Relaxed structures from a DFT study of a free-standing 0.4 nm thick (0001) film of Co (P63/mmc); 2 atomic layers

They can include metastable forms, forms that only their symmetry keeps from distorting, and reference structures, such as a clean host or a free molecule. Many lattices were held, and may come from another functional.

A film (2 Co atoms, net moment 3.4 μB), relaxed in PBEsol:
2
Lattice="2.454 0 0 1.227 2.1252 0 0 0 17" pbc="T T F"
Co 2.454 1.417 7.557
Co 1.227 0.708 9.443
